Relaxed structures: R-3m KLaO2(10-14) on R-3c Al2O3(11-23)

3 cells of KLaO2(10-14) on 2 of Al2O3(11-23), with [3-2-1-1] along [1-100]; the film is strained by +1.9% and −4.6% in the plane and +1.3% along its normal. The learned potential PET-MAD placed the film on the substrate, for up to three pairs of terminations. DFT then relaxed up to 6 Å on each side of the interface, with the rest of the substrate held and the rest of the film rigid, and the same atoms of each slab alone.

The interface (64 Al, 21 K, 21 La and 138 O atoms), relaxed in r2SCAN+rVV10:
244
Lattice="2.2049 7.9246 0 -10.229 0 0 0 0 48" pbc="T T F"
Al -5.813 0.337 7.146
Al -0.699 0.337 7.146
O -7.489 0.616 7.156
O -2.375 0.616 7.156
O -6.798 3.357 7.316
O -1.683 3.357 7.316
O -6.132 5.739 7.341
O -1.018 5.739 7.341
O -4.039 3.881 7.427
O 1.076 3.881 7.427
Al -7.748 4.957 7.5
Al -2.634 4.957 7.5
Al -8.183 2.3 7.641
Al -3.068 2.3 7.641
O -3.515 6.601 7.573
O 1.599 6.601 7.573
O -9.819 1.463 7.653
O -4.705 1.463 7.653
Al -5.519 4.222 8.332
Al -0.405 4.222 8.332
Al -5.453 6.993 8.354
Al -0.339 6.993 8.354
O -7.453 4.918 9.325
O -2.339 4.918 9.325
Al -4.86 1.388 9.514
Al 0.255 1.388 9.514
O -8.221 2.165 9.483
O -3.106 2.165 9.483
O -6.737 7.645 9.462
O -1.623 7.645 9.462
O -6.328 0.231 9.587
O -1.214 0.231 9.587
O -4.831 5.72 9.628
O 0.283 5.72 9.628
Al -8.204 6.515 9.707
Al -3.09 6.515 9.707
O -5.661 3.009 9.801
O -0.547 3.009 9.801
Al -7.439 3.528 10.469
Al -2.324 3.528 10.469
Al -7.76 0.737 10.698
Al -2.645 0.737 10.698
O -9.59 1.24 11.363
O -4.476 1.24 11.363
O -8.905 4.016 11.521
O -3.791 4.016 11.521
Al -4.905 5.634 11.521
Al 0.209 5.634 11.521
O -8.23 6.443 11.521
O -3.115 6.443 11.521
O -7.023 2.07 11.755
O -1.909 2.07 11.755
Al -5.233 2.879 11.754
Al -0.119 2.879 11.754
O -6.348 4.497 11.755
O -1.233 4.497 11.755
O -5.673 7.27 11.924
O -0.558 7.27 11.924
Al -7.463 7.768 12.562
Al -2.348 7.768 12.562
Al -7.79 5.013 12.794
Al -2.676 5.013 12.794
O -4.466 5.512 13.432
O 0.649 5.512 13.432
O -5.995 0.361 13.601
O -0.881 0.361 13.601
Al -7.11 1.978 13.602
Al -1.996 1.978 13.602
O -5.32 2.788 13.601
O -0.206 2.788 13.601
O -8.553 0.841 13.835
O -3.438 0.841 13.835
O -7.023 6.339 13.835
O -1.909 6.339 13.835
Al -5.233 7.148 13.835
Al -0.119 7.148 13.835
O -7.878 3.615 14.004
O -2.763 3.615 14.004
Al -4.553 4.113 14.642
Al 0.561 4.113 14.642
Al -4.881 1.358 14.875
Al 0.234 1.358 14.875
O -6.671 1.856 15.513
O -1.556 1.856 15.513
O -5.995 4.63 15.682
O -0.881 4.63 15.682
Al -7.11 6.247 15.683
Al -1.996 6.247 15.683
O -5.32 7.057 15.682
O -0.206 7.057 15.682
O -9.228 2.683 15.916
O -4.114 2.683 15.916
Al -7.438 3.492 15.915
Al -2.323 3.492 15.915
O -8.553 5.11 15.916
O -3.438 5.11 15.916
O -7.878 7.884 16.085
O -2.763 7.884 16.085
Al -6.758 0.457 16.723
Al -1.643 0.457 16.723
Al -4.881 5.627 16.956
Al 0.234 5.627 16.956
O -6.671 6.125 17.593
O -1.556 6.125 17.593
O -8.2 0.974 17.763
O -3.086 0.974 17.763
Al -9.315 2.592 17.763
Al -4.201 2.592 17.763
O -7.525 3.401 17.763
O -2.411 3.401 17.763
O -5.64 1.46 17.987
O -0.523 1.456 17.997
O -4.093 6.942 17.971
O 1.025 6.936 17.973
Al -7.429 7.777 18.007
Al -2.302 7.777 18.011
O -4.963 4.223 18.169
O 0.155 4.221 18.171
Al -6.767 4.728 18.812
Al -1.63 4.705 18.819
Al -7.1 1.97 19.015
Al -1.969 1.976 19.071
O -8.88 2.453 19.745
O -3.769 2.452 19.735
Al -4.156 6.83 19.773
Al 0.96 6.816 19.779
O -8.201 5.232 19.892
O -3.084 5.25 19.861
O -7.519 7.677 19.873
O -2.396 7.694 19.882
O -7.124 0.543 20.109
O -1.998 0.515 20.146
O -6.318 3.276 20.07
O -1.193 3.28 20.122
Al -4.53 4.087 20.068
Al 0.53 4.064 20.133
O -5.618 5.719 20.058
O -0.496 5.721 20.067
Al -9.074 1.132 21.056
Al -3.921 1.159 21.103
Al -6.989 6.289 21.139
Al -1.881 6.297 21.108
Al -6.812 0.474 21.837
O -3.735 6.794 21.804
Al -1.679 0.464 21.898
Al -6.365 3.188 21.901
O -4.725 4.031 21.932
O 1.428 6.783 21.862
O 0.422 4.055 22.001
O -5.391 1.526 22.115
O -6.197 7.571 22.11
O -0.221 1.499 22.162
O -7.761 2.04 22.215
O -2.639 1.989 22.185
O -1.082 7.513 22.165
Al -1.233 3.162 22.259
O -2.096 4.874 22.329
O -7.153 4.814 22.376
Al -3.801 5.265 22.696
Al 1.404 5.27 22.755
O -1.064 3.183 24.215
K -3.838 2.57 24.337
La -8.931 2.555 24.383
O -3.848 5.593 24.408
O 1.105 5.419 24.481
La -1.339 5.592 24.603
La -6.303 0.241 24.831
K -1.072 0.258 24.809
K -6.446 5.591 24.801
O -6.522 2.598 24.974
O -8.621 0.45 25.057
O -1.737 7.872 25.144
O -8.859 3.077 27.024
O -1.225 5.533 27.009
O -6.174 0.287 27.136
K -1.32 2.77 27.206
La -6.455 2.788 27.328
K -3.954 5.321 27.297
La -3.755 0.116 27.422
La 1.158 5.385 27.357
K -8.847 0.204 27.548
O -4.025 2.552 27.63
O -6.689 5.208 27.613
O 0.874 7.824 27.602
O -3.635 0.248 29.82
O -6.309 2.89 29.82
O 1.245 5.531 29.82
K -6.338 0.049 30.05
K -9.013 2.69 30.05
K -1.458 5.332 30.05
La -1.227 0.051 30.051
La -3.902 2.693 30.051
La -6.576 5.334 30.051
O -1.491 2.497 30.278
O -4.166 5.139 30.278
O -6.84 7.78 30.278
O -1.109 0.214 32.491
O -3.783 2.856 32.491
O -6.458 5.497 32.491
La -8.93 0.017 32.721
K -3.812 0.015 32.72
K -6.487 2.656 32.72
La -1.376 2.659 32.721
La -4.05 5.3 32.721
K 1.068 5.298 32.72
O -9.194 2.463 32.948
O -1.64 5.105 32.948
O -4.315 7.746 32.948
O -8.812 0.18 35.161
O -1.257 2.822 35.161
O -3.932 5.464 35.161
La -9.079 2.625 35.391
K -3.961 2.622 35.39
K -6.635 5.264 35.39
La -1.524 5.266 35.391
La -4.199 7.908 35.391
K 0.919 7.905 35.39
O -6.668 2.429 35.619
O 0.886 5.071 35.619
O -1.789 7.712 35.619
O -6.302 0.105 37.816
O -8.977 2.747 37.816
O -1.422 5.388 37.816
K -1.446 2.546 38.031
K -4.121 5.188 38.031
K -6.796 7.829 38.031
La -6.587 2.521 38.099
La 0.967 5.163 38.099
La -1.708 7.804 38.099
O -4.154 2.346 38.336
O -6.828 4.987 38.336
O 0.726 7.629 38.336
O -3.78 0.042 40.465
O -6.454 2.683 40.465
O 1.1 5.325 40.465
O -1.66 2.237 40.742
La -3.975 2.532 40.662
O -4.335 4.878 40.742
La -6.65 5.174 40.662
O -7.009 7.52 40.742
La 0.904 7.815 40.662
K -9.187 2.507 40.872
K -1.632 5.149 40.872
K -4.307 7.79 40.872

The strained slab of R-3m KLaO2(10-14) alone (21 K, 21 La and 42 O atoms), relaxed in r2SCAN+rVV10:
84
Lattice="2.2049 7.9246 0 -10.229 0 0 0 0 30.24" pbc="T T F"
K -1.138 0.137 7.01
K -3.812 2.778 7.01
K -6.487 5.42 7.01
O -8.653 0.399 7.096
O -1.099 3.04 7.096
O -3.774 5.682 7.096
La -6.327 0.104 7.184
La -9.001 2.746 7.184
La -1.447 5.387 7.184
O -6.543 2.59 7.358
O 1.012 5.232 7.358
O -1.663 7.873 7.358
O -6.162 0.286 9.496
O -8.837 2.927 9.496
O -1.283 5.569 9.496
La -3.722 0.116 9.746
La -6.397 2.758 9.746
La 1.157 5.4 9.746
K -8.861 0.097 9.811
K -1.306 2.738 9.811
K -3.981 5.38 9.811
O -4.01 2.532 10.003
O -6.685 5.173 10.003
O 0.87 7.815 10.003
O -3.637 0.218 12.22
O -6.311 2.859 12.22
O 1.243 5.501 12.22
K -6.34 0.018 12.449
K -9.015 2.66 12.449
K -1.46 5.301 12.449
La -1.229 0.021 12.45
La -3.904 2.662 12.45
La -6.578 5.304 12.45
O -1.493 2.467 12.678
O -4.168 5.108 12.678
O -6.843 7.75 12.678
O -1.111 0.184 14.89
O -3.785 2.826 14.89
O -6.46 5.467 14.89
K -6.489 2.626 15.12
La -1.378 2.628 15.12
La -4.052 5.27 15.12
K 1.066 5.267 15.12
La -6.727 7.912 15.12
K -1.609 7.909 15.12
O -9.196 2.433 15.348
O -1.642 5.075 15.348
O -4.317 7.716 15.348
O -8.814 0.15 17.56
O -1.259 2.792 17.56
O -3.934 5.433 17.56
La -9.081 2.595 17.791
K -3.963 2.592 17.79
K -6.637 5.234 17.79
La -1.526 5.236 17.791
La -4.201 7.878 17.791
K 0.917 7.875 17.79
O -6.67 2.399 18.018
O 0.884 5.041 18.018
O -1.791 7.682 18.018
O -6.304 0.075 20.216
O -8.979 2.717 20.216
O -1.425 5.358 20.216
K -1.448 2.516 20.43
K -4.123 5.157 20.43
K -6.798 7.799 20.43
La -6.589 2.491 20.498
La 0.965 5.133 20.498
La -1.71 7.774 20.498
O -4.155 2.316 20.735
O -6.83 4.957 20.735
O 0.724 7.599 20.735
O -3.781 0.011 22.864
O -6.456 2.653 22.864
O 1.098 5.294 22.864
O -1.662 2.207 23.141
La -3.977 2.502 23.061
O -4.337 4.848 23.141
La -6.652 5.143 23.061
O -7.011 7.49 23.141
La 0.902 7.785 23.061
K -9.189 2.477 23.271
K -1.634 5.118 23.271
K -4.309 7.76 23.271
